Relaxed structures from a DFT study of a C dangling bond (backed by three Si, a C adatom over a second-layer C) near the interface of SiO2 on the polar faces of 4H-SiC (model 2)

They can include metastable forms and reference structures, such as a clean host or a free molecule. Learned potentials proposed many of the starting structures, and made any amorphous part.

A periodic cell (C91H7O62Si119, charge -1), relaxed in r2SCAN:
279
Lattice="11.0972 0 0 -0.4268 11.089 0 -0.5752 0.4311 25.8088" pbc="T T T"
C 1.585 0.622 0.672
C 9.679 1.321 0.654
C 3.685 2.869 0.693
C 8.816 4.261 0.723
C 5.817 5.071 0.699
C 2.789 5.801 0.713
C 4.96 7.996 0.747
C 7.07 10.176 0.674
C 4.119 10.986 0.686
C 6.684 2.064 0.761
C 0.701 3.563 0.801
C -0.188 6.509 0.765
C 7.954 7.255 0.761
C 1.958 8.739 0.765
C 10.097 9.477 0.767
Si 3.263 1.137 1.335
Si 0.282 1.826 1.34
Si 8.392 2.544 1.34
Si 5.398 3.312 1.314
Si 7.545 5.526 1.337
Si 4.507 6.29 1.339
Si 3.679 9.229 1.303
Si 0.705 9.99 1.334
Si 8.806 10.699 1.292
Si 6.252 0.354 1.35
Si 2.401 4.074 1.375
Si 10.505 4.781 1.397
Si 1.524 7.025 1.375
Si 9.651 7.757 1.368
Si 6.66 8.462 1.363
C 6.245 0.352 3.235
C 3.262 1.113 3.227
C 0.27 1.83 3.233
C 8.387 2.564 3.232
C 5.396 3.327 3.214
C 7.526 5.525 3.232
C 4.526 6.274 3.232
C 6.669 8.485 3.247
C 3.682 9.248 3.211
C 0.696 9.988 3.229
C 8.788 10.706 3.203
C 2.404 4.062 3.255
C 10.509 4.792 3.271
C 1.543 7.019 3.256
C 9.657 7.753 3.254
Si 1.553 0.611 3.87
Si 9.659 1.335 3.859
Si 6.673 2.086 3.855
Si 3.691 2.834 3.87
Si 0.695 3.558 3.883
Si 8.8 4.29 3.875
Si 5.814 5.044 3.859
Si 2.825 5.786 3.88
Si -0.161 6.524 3.885
Si 7.951 7.254 3.87
Si 4.955 8.004 3.856
Si 1.973 8.754 3.859
Si 10.084 9.485 3.854
Si 7.095 10.211 3.862
Si 4.108 10.962 3.859
C 9.664 1.344 5.742
C 6.666 2.092 5.74
C 5.812 5.039 5.744
C 7.952 7.251 5.748
C 4.952 7.999 5.737
C 1.972 8.748 5.744
C 10.088 9.485 5.739
C 7.098 10.222 5.74
C 4.104 10.964 5.743
C 1.551 0.613 5.756
C 3.686 2.829 5.758
C 0.696 3.562 5.767
C 8.801 4.293 5.755
C 2.825 5.779 5.757
C -0.154 6.52 5.761
Si 10.938 0.116 6.393
Si 7.953 0.867 6.371
Si 4.965 1.596 6.394
Si 1.978 2.334 6.404
Si 10.085 3.067 6.399
Si 7.092 3.813 6.396
Si 4.108 4.555 6.401
Si 1.123 5.289 6.407
Si 9.239 6.016 6.384
Si 6.237 6.763 6.373
Si 3.241 7.506 6.377
Si 0.266 8.25 6.389
Si 8.382 8.986 6.367
Si 5.383 9.727 6.367
Si 2.401 10.468 6.393
C 7.955 0.881 8.248
C 8.383 8.985 8.242
C 5.382 9.724 8.244
C 4.966 1.598 8.289
C 1.977 2.335 8.298
C 10.088 3.07 8.294
C 7.092 3.818 8.293
C 4.105 4.556 8.296
C 1.125 5.287 8.303
C 9.252 6.007 8.259
C 6.238 6.759 8.252
C 3.228 7.501 8.252
C 0.265 8.247 8.282
C 2.398 10.468 8.286
C -0.59 11.204 8.287
Si 7.97 7.241 8.843
Si 7.102 10.241 8.834
Si 1.542 0.61 8.926
Si 9.655 1.349 8.925
Si 6.676 2.093 8.926
Si 3.686 2.831 8.931
Si 0.696 3.564 8.938
Si 8.805 4.3 8.929
Si 5.81 5.051 8.932
Si 2.827 5.79 8.941
Si -0.155 6.521 8.93
Si 4.934 7.985 8.852
Si 1.972 8.739 8.915
Si 10.078 9.474 8.912
Si 4.114 10.953 8.906
C 7.982 7.227 10.68
C 4.919 7.972 10.695
C 7.107 10.252 10.668
C 1.537 0.612 10.814
C 9.654 1.345 10.82
C 6.682 2.089 10.822
C 3.686 2.832 10.818
C 0.694 3.569 10.828
C 8.8 4.302 10.822
C 5.806 5.047 10.83
C 2.825 5.795 10.844
C -0.153 6.526 10.826
C 1.98 8.744 10.799
C 10.079 9.469 10.799
C 4.12 10.95 10.788
Si 6.669 8.486 11.108
Si 6.271 0.34 11.417
Si 3.259 1.094 11.425
Si 7.519 5.563 11.435
Si 9.63 7.741 11.439
Si 3.707 9.212 11.423
Si 0.696 9.964 11.44
Si 8.778 10.692 11.42
Si 0.255 1.849 11.475
Si 8.387 2.576 11.489
Si 5.397 3.311 11.477
Si 2.403 4.066 11.475
Si 10.504 4.803 11.461
Si 4.536 6.292 11.492
Si 1.553 7.043 11.488
C 6.665 8.475 12.833
C 6.296 0.311 13.311
C 3.265 1.084 13.301
C 10.492 4.816 13.35
C 7.502 5.588 13.321
C 3.752 9.211 13.317
C 0.702 9.964 13.331
C 8.762 10.657 13.306
C 0.239 1.86 13.398
C 8.398 2.575 13.428
C 5.402 3.284 13.396
C 2.405 4.068 13.373
C 1.553 7.082 13.409
C 9.602 7.74 13.359
C 4.545 6.296 13.463
Si 4.164 10.943 13.848
Si 1.542 0.612 13.919
Si 7.744 7.448 13.912
Si 5.234 8.076 13.929
Si 10.068 9.451 13.881
Si 7.027 9.936 13.893
Si 9.64 1.249 14.012
Si 6.696 2.011 13.99
Si 3.671 2.793 13.955
Si 0.675 3.605 14.003
Si 8.771 4.37 13.97
Si 5.839 5.04 13.973
Si 2.807 5.813 14.042
Si -0.188 6.552 13.968
Si 2.055 8.833 14.023
C 6.653 8.498 15.317
H 1.514 0.614 15.385
O 10.006 9.43 15.514
O 4.24 10.921 15.479
O 9.714 0.904 15.646
O 6.763 1.874 15.622
O 3.588 2.672 15.581
O 8.627 4.52 15.613
O 6.014 5.011 15.611
O -0.055 6.415 15.607
O 0.686 3.87 15.65
O 2.503 5.754 15.687
O 2.235 9.226 15.664
Si 1.01 5.366 16.266
Si 7.329 4.821 16.547
Si 3.184 10.273 16.512
Si 9.595 10.618 16.502
Si 3.572 2.033 17.054
O 2.922 0.528 17.169
Si 6.595 2.11 17.209
O 7.558 6.056 17.538
O 8.357 10.202 17.472
O -0.239 10.811 17.494
O 5.063 1.919 17.643
O 7.068 3.602 17.557
O 4.043 9.565 17.671
O 0.847 5.482 17.87
O 2.776 3.095 17.992
O 7.491 1.203 18.166
O 5.744 7.654 18.532
Si 4.485 8.586 18.848
Si 7.932 11.092 18.754
O 0.74 1.84 18.871
Si 6.921 6.633 18.889
Si 0.168 0.376 18.958
O 3.227 7.616 19.095
Si 1.934 2.779 19.334
O 9.733 0.472 19.479
Si 0.561 5.41 19.465
O 8.108 7.465 19.585
O 6.401 5.47 19.939
O 10.124 5.773 19.874
O -0.49 8.362 19.926
O 7.079 10.389 19.925
O 1.114 3.997 19.986
O 0.677 10.662 20.017
O 3.819 5.286 20.261
Si 9.511 7.222 20.302
O 4.758 9.359 20.258
O 5.335 0.825 20.375
O 2.931 2.107 20.409
O 1.421 6.431 20.373
Si 2.998 6.671 20.367
Si 5.705 10.566 20.751
Si 5.245 4.855 20.895
Si 0.201 9.441 20.93
Si 4.357 1.866 21.113
O 5.212 3.248 21.096
O 3.5 7.393 21.723
O 1.403 8.869 21.827
O 9.192 7.446 21.887
O 10.144 9.9 21.98
O 6.025 10.614 22.348
O 5.368 5.44 22.414
O 3.987 1.208 22.557
Si 2.705 8.422 22.658
Si 9.354 8.771 22.811
O 3.548 9.722 23.107
O 8.01 9.398 23.411
Si 6.996 10.639 23.636
Si 3.098 11.186 23.625
O 8.141 0.999 23.772
Si 5.498 4.71 23.84
O 1.481 11.063 23.865
O 4.579 3.374 24.037
O 7.013 4.196 23.957
O 2.432 7.636 24.043
O -0.425 1.147 24.084
O 1.888 2.498 24.126
O 2.699 4.937 24.058
O 10.235 8.307 24.091
O 9.357 3.375 24.203
O 0.443 6.017 24.233
O 8.955 6.015 24.209
Si 1.089 1.16 24.623
Si 9.28 1.803 24.598
Si 3.069 3.468 24.655
Si 8.384 4.583 24.691
Si 1.987 6.226 24.687
Si 10.252 6.831 24.747
O 6.237 10.378 25.045
O 4.147 0.562 25.052
O 5.218 5.774 25.051
H 6.103 2.439 25.478
H 0.124 4.015 25.516
H 7.358 7.712 25.474
H 4.421 8.415 25.461
H 1.347 9.156 25.48
H 9.547 9.864 25.485

A periodic cell (C91H7O62Si119, net moment 1 μB), relaxed in r2SCAN:
279
Lattice="11.0972 0 0 -0.4268 11.089 0 -0.5752 0.4311 25.8088" pbc="T T T"
C 1.587 0.622 0.674
C 9.681 1.321 0.657
C 3.687 2.869 0.695
C 8.818 4.262 0.726
C 5.819 5.071 0.7
C 2.791 5.801 0.716
C 7.071 10.177 0.677
C 4.12 10.986 0.688
C 6.685 2.065 0.764
C 0.702 3.564 0.804
C -0.186 6.51 0.769
C 7.956 7.256 0.765
C 4.962 7.997 0.75
C 1.959 8.739 0.769
C 10.098 9.477 0.771
Si 3.264 1.137 1.334
Si 0.283 1.826 1.341
Si 8.394 2.545 1.34
Si 5.4 3.313 1.314
Si 7.547 5.526 1.337
Si 4.509 6.29 1.339
Si 3.68 9.229 1.304
Si 0.707 9.991 1.335
Si 8.807 10.699 1.293
Si 6.253 0.355 1.351
Si 2.403 4.074 1.375
Si 10.507 4.782 1.397
Si 1.525 7.025 1.376
Si 9.652 7.758 1.369
Si 6.661 8.462 1.364
C 6.246 0.353 3.239
C 3.264 1.113 3.229
C 0.271 1.831 3.236
C 8.389 2.565 3.235
C 5.397 3.327 3.217
C 7.528 5.526 3.236
C 4.527 6.274 3.235
C 3.683 9.249 3.215
C 0.697 9.988 3.234
C 8.789 10.707 3.206
C 2.406 4.062 3.259
C 10.51 4.792 3.274
C 1.544 7.019 3.26
C 9.658 7.754 3.258
C 6.67 8.486 3.252
Si 1.554 0.612 3.869
Si 9.66 1.336 3.858
Si 6.675 2.086 3.854
Si 3.692 2.835 3.869
Si 0.697 3.558 3.881
Si 8.801 4.291 3.874
Si 5.816 5.045 3.859
Si 2.827 5.786 3.879
Si -0.16 6.524 3.885
Si 7.952 7.254 3.87
Si 4.956 8.004 3.856
Si 1.975 8.754 3.859
Si 10.085 9.486 3.854
Si 7.096 10.212 3.862
Si 4.109 10.962 3.859
C 9.664 1.345 5.747
C 6.668 2.092 5.745
C 5.813 5.04 5.749
C 4.954 7.999 5.743
C 1.974 8.748 5.748
C 10.089 9.486 5.744
C 7.099 10.222 5.746
C 4.106 10.964 5.748
C 1.552 0.614 5.76
C 3.687 2.829 5.761
C 0.697 3.562 5.77
C 8.802 4.294 5.76
C 2.826 5.78 5.761
C -0.154 6.521 5.766
C 7.953 7.252 5.753
Si 10.94 0.117 6.39
Si 7.954 0.866 6.371
Si 4.966 1.597 6.392
Si 1.98 2.334 6.402
Si 10.086 3.067 6.397
Si 7.093 3.813 6.394
Si 4.109 4.555 6.398
Si 1.123 5.289 6.404
Si 9.239 6.017 6.383
Si 6.239 6.764 6.372
Si 3.243 7.507 6.377
Si 0.268 8.25 6.387
Si 8.383 8.986 6.367
Si 5.385 9.727 6.367
Si 2.401 10.469 6.391
C 8.383 8.986 8.25
C 7.956 0.88 8.256
C 4.967 1.599 8.293
C 1.978 2.336 8.301
C 10.088 3.071 8.297
C 7.093 3.818 8.296
C 4.106 4.556 8.3
C 1.125 5.287 8.305
C 9.251 6.009 8.267
C 6.24 6.761 8.26
C 3.231 7.502 8.26
C 0.266 8.248 8.285
C 5.383 9.724 8.252
C 2.399 10.469 8.289
C -0.588 11.206 8.29
Si 7.971 7.242 8.842
Si 7.102 10.241 8.834
Si 1.543 0.611 8.924
Si 9.658 1.351 8.921
Si 6.676 2.094 8.922
Si 3.686 2.83 8.929
Si 0.697 3.565 8.934
Si 8.806 4.299 8.925
Si 5.81 5.049 8.926
Si 2.827 5.788 8.936
Si -0.152 6.522 8.925
Si 4.935 7.986 8.85
Si 1.972 8.741 8.911
Si 10.081 9.476 8.906
Si 4.113 10.955 8.903
C 7.978 7.234 10.693
C 4.926 7.974 10.707
C 7.106 10.246 10.682
C 1.538 0.614 10.818
C 9.656 1.347 10.822
C 6.682 2.09 10.826
C 3.686 2.832 10.822
C 0.695 3.57 10.83
C 8.801 4.301 10.824
C 5.807 5.045 10.833
C 2.825 5.794 10.846
C -0.15 6.527 10.827
C 1.98 8.745 10.802
C 10.082 9.471 10.8
C 4.119 10.952 10.793
Si 6.669 8.487 11.135
Si 6.268 0.346 11.409
Si 3.258 1.096 11.426
Si 7.52 5.557 11.424
Si 9.639 7.742 11.425
Si 3.702 9.216 11.414
Si 0.699 9.967 11.438
Si 8.786 10.697 11.407
Si 0.258 1.852 11.473
Si 8.388 2.576 11.487
Si 5.396 3.31 11.476
Si 2.403 4.064 11.474
Si 10.506 4.802 11.459
Si 4.533 6.286 11.477
Si 1.554 7.044 11.485
C 6.664 8.475 12.875
C 6.294 0.317 13.317
C 3.267 1.083 13.309
C 10.494 4.816 13.35
C 7.505 5.586 13.322
C 3.747 9.212 13.321
C 0.7 9.966 13.334
C 8.768 10.663 13.304
C 0.241 1.862 13.399
C 8.399 2.577 13.431
C 5.402 3.287 13.399
C 2.406 4.067 13.375
C 1.553 7.083 13.409
C 9.61 7.741 13.357
C 4.542 6.293 13.467
Si 7.05 9.999 13.839
Si 1.541 0.614 13.925
Si 7.795 7.406 13.858
Si 5.173 8.058 13.883
Si 10.073 9.454 13.884
Si 4.159 10.947 13.859
Si 9.647 1.261 14.016
Si 6.698 2.024 13.998
Si 3.67 2.795 13.962
Si 0.677 3.605 14.006
Si 8.78 4.364 13.975
Si 5.838 5.035 13.976
Si 2.796 5.808 14.048
Si -0.179 6.544 13.969
Si 2.043 8.832 14.029
C 6.679 8.502 15.113
H 1.51 0.614 15.391
O 9.982 9.426 15.514
O 4.252 10.896 15.487
O 9.714 0.904 15.645
O 6.759 1.881 15.628
O 3.592 2.676 15.586
O 8.626 4.523 15.614
O 6.018 5.027 15.61
O -0.057 6.415 15.607
O 0.683 3.87 15.65
O 2.499 5.754 15.689
O 2.229 9.23 15.664
Si 1.005 5.364 16.275
Si 3.174 10.274 16.522
Si 9.592 10.62 16.507
Si 7.33 4.824 16.553
Si 3.566 2.043 17.064
O 2.92 0.534 17.163
Si 6.59 2.117 17.219
O 7.55 6.08 17.518
O 8.332 10.201 17.452
O -0.244 10.801 17.496
O 5.059 1.923 17.647
O 7.063 3.611 17.564
O 4.026 9.553 17.676
O 0.833 5.48 17.872
O 2.767 3.102 17.996
O 7.494 1.206 18.16
O 5.787 7.715 18.456
Si 7.924 11.089 18.753
O 0.743 1.832 18.867
Si 6.912 6.65 18.882
Si 4.493 8.576 18.852
Si 0.17 0.37 18.963
O 3.279 7.555 19.085
Si 1.927 2.782 19.343
O 9.729 0.459 19.467
Si 0.548 5.41 19.47
O 8.102 7.462 19.588
O 6.344 5.498 19.908
O 10.113 5.774 19.876
O -0.5 8.364 19.927
O 7.065 10.383 19.914
O 1.096 3.995 19.987
O 0.677 10.654 20.017
O 3.782 5.244 20.297
Si 9.505 7.223 20.311
O 4.764 9.335 20.263
O 5.315 0.803 20.366
O 2.93 2.112 20.411
O 1.413 6.442 20.357
Si 2.995 6.649 20.377
Si 5.698 10.558 20.757
Si 5.232 4.843 20.898
Si 0.196 9.436 20.936
Si 4.357 1.86 21.114
O 5.23 3.234 21.079
O 3.495 7.387 21.721
O 1.4 8.86 21.827
O 9.183 7.449 21.892
O 10.14 9.901 21.982
O 6.028 10.615 22.348
O 5.379 5.43 22.41
O 3.99 1.209 22.559
Si 2.704 8.42 22.66
Si 9.351 8.773 22.819
O 3.547 9.724 23.096
O 8.007 9.399 23.416
Si 6.996 10.642 23.641
Si 3.098 11.185 23.626
O 8.139 1.002 23.774
Si 5.503 4.706 23.842
O 1.482 11.061 23.865
O 4.58 3.372 24.036
O 7.017 4.192 23.961
O 2.437 7.637 24.047
O -0.425 1.144 24.086
O 1.89 2.497 24.127
O 2.702 4.938 24.06
O 10.235 8.308 24.094
O 9.362 3.376 24.206
O 0.446 6.02 24.235
O 8.956 6.016 24.212
Si 1.09 1.159 24.623
Si 9.282 1.803 24.599
Si 3.07 3.469 24.655
Si 8.388 4.583 24.693
Si 1.989 6.227 24.689
Si 10.254 6.831 24.75
O 6.236 10.379 25.049
O 4.149 0.557 25.054
O 5.221 5.773 25.051
H 6.105 2.439 25.481
H 0.125 4.016 25.519
H 7.36 7.713 25.477
H 4.423 8.416 25.464
H 1.349 9.156 25.484
H 9.549 9.864 25.489

A periodic cell (C91H7O62Si119, net moment 1 μB), relaxed in r2SCAN:
279
Lattice="11.0972 0 0 -0.4268 11.089 0 -0.5752 0.4311 25.8088" pbc="T T T"
C 1.586 0.622 0.675
C 9.679 1.321 0.657
C 3.686 2.87 0.696
C 8.817 4.263 0.727
C 5.818 5.072 0.7
C 2.791 5.802 0.716
C 7.07 10.177 0.676
C 4.12 10.985 0.689
C 6.684 2.065 0.766
C 0.702 3.564 0.805
C -0.187 6.511 0.77
C 7.955 7.257 0.766
C 4.961 7.997 0.752
C 1.958 8.739 0.771
C 10.097 9.478 0.773
Si 3.264 1.137 1.335
Si 0.282 1.827 1.341
Si 8.393 2.546 1.341
Si 5.399 3.314 1.316
Si 7.546 5.527 1.338
Si 4.508 6.291 1.34
Si 3.679 9.229 1.307
Si 0.706 9.991 1.337
Si 8.806 10.7 1.294
Si 6.253 0.355 1.351
Si 2.402 4.076 1.376
Si 10.506 4.783 1.398
Si 1.524 7.026 1.378
Si 9.651 7.758 1.371
Si 6.661 8.463 1.365
C 6.246 0.353 3.24
C 3.264 1.113 3.229
C 0.27 1.831 3.236
C 8.388 2.567 3.237
C 5.398 3.328 3.219
C 7.527 5.527 3.237
C 4.527 6.276 3.237
C 3.683 9.248 3.218
C 0.697 9.987 3.236
C 8.788 10.707 3.208
C 2.405 4.064 3.259
C 10.509 4.793 3.274
C 1.543 7.019 3.262
C 9.656 7.754 3.26
C 6.669 8.487 3.253
Si 1.554 0.612 3.868
Si 9.658 1.336 3.859
Si 6.675 2.086 3.856
Si 3.692 2.836 3.868
Si 0.696 3.559 3.88
Si 8.801 4.294 3.876
Si 5.815 5.047 3.861
Si 2.826 5.788 3.881
Si -0.162 6.525 3.887
Si 7.95 7.256 3.873
Si 4.956 8.005 3.859
Si 1.975 8.754 3.862
Si 10.083 9.486 3.856
Si 7.095 10.212 3.865
Si 4.11 10.962 3.861
C 9.661 1.345 5.749
C 6.669 2.091 5.748
C 4.955 8.001 5.747
C 10.086 9.486 5.746
C 1.552 0.615 5.757
C 3.686 2.83 5.758
C 0.697 3.563 5.767
C 8.801 4.298 5.762
C 5.813 5.043 5.751
C 2.826 5.784 5.764
C -0.157 6.521 5.768
C 7.951 7.255 5.757
C 1.975 8.747 5.752
C 7.098 10.221 5.75
C 4.107 10.964 5.75
Si 10.939 0.118 6.388
Si 7.952 0.862 6.379
Si 4.965 1.599 6.389
Si 1.979 2.336 6.399
Si 10.085 3.069 6.394
Si 7.093 3.815 6.393
Si 4.107 4.556 6.396
Si 1.122 5.29 6.403
Si 9.235 6.023 6.391
Si 6.239 6.766 6.38
Si 3.248 7.509 6.386
Si 0.266 8.251 6.387
Si 8.381 8.987 6.374
Si 5.386 9.726 6.374
Si 2.4 10.47 6.389
C 7.952 0.869 8.271
C 4.966 1.601 8.288
C 1.977 2.337 8.297
C 10.088 3.072 8.291
C 7.093 3.82 8.292
C 4.104 4.557 8.294
C 1.124 5.29 8.302
C 9.242 6.019 8.279
C 6.24 6.764 8.27
C 3.243 7.506 8.276
C 0.266 8.248 8.282
C 8.38 8.986 8.26
C 5.384 9.724 8.264
C 2.397 10.47 8.285
C -0.588 11.208 8.284
Si 1.542 0.613 8.918
Si 9.658 1.352 8.916
Si 6.675 2.098 8.916
Si 3.685 2.833 8.924
Si 0.696 3.567 8.93
Si 8.807 4.301 8.921
Si 5.807 5.048 8.922
Si 2.826 5.789 8.933
Si -0.154 6.522 8.924
Si 7.961 7.252 8.873
Si 4.951 7.991 8.88
Si 1.97 8.742 8.906
Si 10.082 9.479 8.901
Si 7.098 10.226 8.862
Si 4.109 10.959 8.896
C 7.965 7.246 10.735
C 7.098 10.224 10.729
C 1.536 0.615 10.812
C 9.657 1.349 10.814
C 6.68 2.097 10.814
C 3.685 2.834 10.817
C 0.695 3.57 10.825
C 8.806 4.3 10.812
C 5.802 5.046 10.821
C 2.824 5.794 10.841
C -0.15 6.525 10.82
C 4.951 7.985 10.758
C 1.975 8.746 10.793
C 10.082 9.475 10.789
C 4.112 10.959 10.782
Si 6.682 8.479 11.287
Si 6.256 0.36 11.389
Si 3.253 1.102 11.418
Si 7.521 5.544 11.425
Si 9.648 7.744 11.431
Si 3.69 9.226 11.397
Si 0.694 9.969 11.43
Si 8.794 10.702 11.396
Si 0.258 1.854 11.466
Si 8.388 2.579 11.476
Si 5.394 3.315 11.469
Si 2.401 4.064 11.468
Si 10.504 4.803 11.452
Si 4.531 6.279 11.47
Si 1.552 7.043 11.478
C 6.707 8.427 13.07
C 6.267 0.35 13.284
C 3.261 1.088 13.301
C 10.495 4.812 13.344
C 7.505 5.528 13.284
C 9.654 7.745 13.323
C 3.716 9.234 13.29
C 0.694 9.973 13.328
C 8.781 10.671 13.292
C 0.244 1.864 13.392
C 8.402 2.56 13.416
C 5.393 3.293 13.396
C 2.404 4.064 13.37
C 1.565 7.079 13.403
C 4.534 6.281 13.457
Si 7.059 10.128 13.799
Si 1.539 0.617 13.92
Si 5.049 8.047 13.852
Si 10.075 9.443 13.876
Si 4.146 10.958 13.85
Si 9.656 1.268 14.01
Si 6.693 2.044 13.988
Si 3.667 2.796 13.96
Si 0.676 3.606 14.001
Si 8.779 4.339 13.964
Si 5.851 5.034 13.966
Si 2.791 5.797 14.043
Si -0.168 6.543 13.961
Si 2.023 8.834 14.019
Si 7.942 7.254 14.067
C 6.608 8.587 14.784
H 1.51 0.617 15.386
O 9.971 9.425 15.505
O 4.244 10.897 15.474
O 9.717 0.905 15.635
O 6.756 1.874 15.614
O 3.59 2.668 15.585
O 0.688 3.867 15.646
O 8.623 4.447 15.607
O 6.024 5.057 15.599
O -0.041 6.416 15.598
O 2.507 5.746 15.685
O 2.23 9.224 15.653
Si 1.01 5.36 16.27
Si 7.342 4.835 16.535
Si 3.174 10.268 16.514
Si 9.589 10.62 16.498
Si 3.567 2.031 17.062
O 2.917 0.522 17.16
Si 6.588 2.125 17.207
O 8.32 10.21 17.438
O 7.023 3.629 17.545
O 7.579 6.071 17.525
O -0.247 10.796 17.488
O 5.062 1.894 17.636
O 4.035 9.539 17.657
O 0.837 5.477 17.866
O 2.777 3.092 17.998
O 7.516 1.236 18.148
O 5.799 7.708 18.43
Si 7.924 11.103 18.742
Si 4.505 8.566 18.838
O 0.747 1.827 18.86
Si 6.92 6.642 18.876
Si 0.173 0.366 18.956
O 3.293 7.544 19.076
Si 1.928 2.779 19.342
O 9.732 0.455 19.459
Si 0.548 5.41 19.463
O 8.097 7.46 19.597
O 6.339 5.498 19.905
O 10.114 5.774 19.871
O -0.502 8.364 19.923
O 7.06 10.399 19.897
O 1.093 3.993 19.98
O 0.678 10.65 20.01
O 4.777 9.325 20.248
O 3.779 5.237 20.3
O 1.416 6.444 20.346
Si 9.505 7.222 20.311
O 5.3 0.795 20.363
O 2.924 2.114 20.419
Si 2.999 6.646 20.371
Si 5.697 10.557 20.749
Si 5.231 4.839 20.897
Si 0.195 9.434 20.933
Si 4.353 1.858 21.116
O 5.231 3.229 21.077
O 3.495 7.389 21.714
O 1.398 8.858 21.824
O 9.191 7.447 21.893
O 10.14 9.901 21.979
O 6.031 10.614 22.339
O 5.379 5.427 22.408
O 3.991 1.21 22.563
Si 2.703 8.419 22.656
Si 9.353 8.774 22.818
O 3.546 9.724 23.09
O 8.007 9.398 23.412
Si 6.996 10.641 23.637
Si 3.097 11.184 23.627
O 8.139 1.001 23.771
Si 5.502 4.706 23.843
O 1.481 11.061 23.865
O 4.579 3.373 24.037
O 7.017 4.193 23.962
O 2.44 7.636 24.043
O -0.425 1.144 24.087
O 1.89 2.496 24.128
O 2.7 4.938 24.06
O 10.235 8.311 24.096
O 9.361 3.376 24.206
O 0.446 6.023 24.235
O 8.957 6.016 24.213
Si 1.089 1.159 24.624
Si 9.281 1.803 24.598
Si 3.07 3.469 24.656
Si 8.387 4.584 24.694
Si 1.989 6.228 24.689
Si 10.254 6.833 24.75
O 6.237 10.378 25.046
O 4.149 0.552 25.055
O 5.22 5.774 25.052
H 6.104 2.439 25.482
H 0.124 4.017 25.519
H 7.359 7.714 25.479
H 4.422 8.417 25.466
H 1.349 9.156 25.486
H 9.548 9.865 25.491
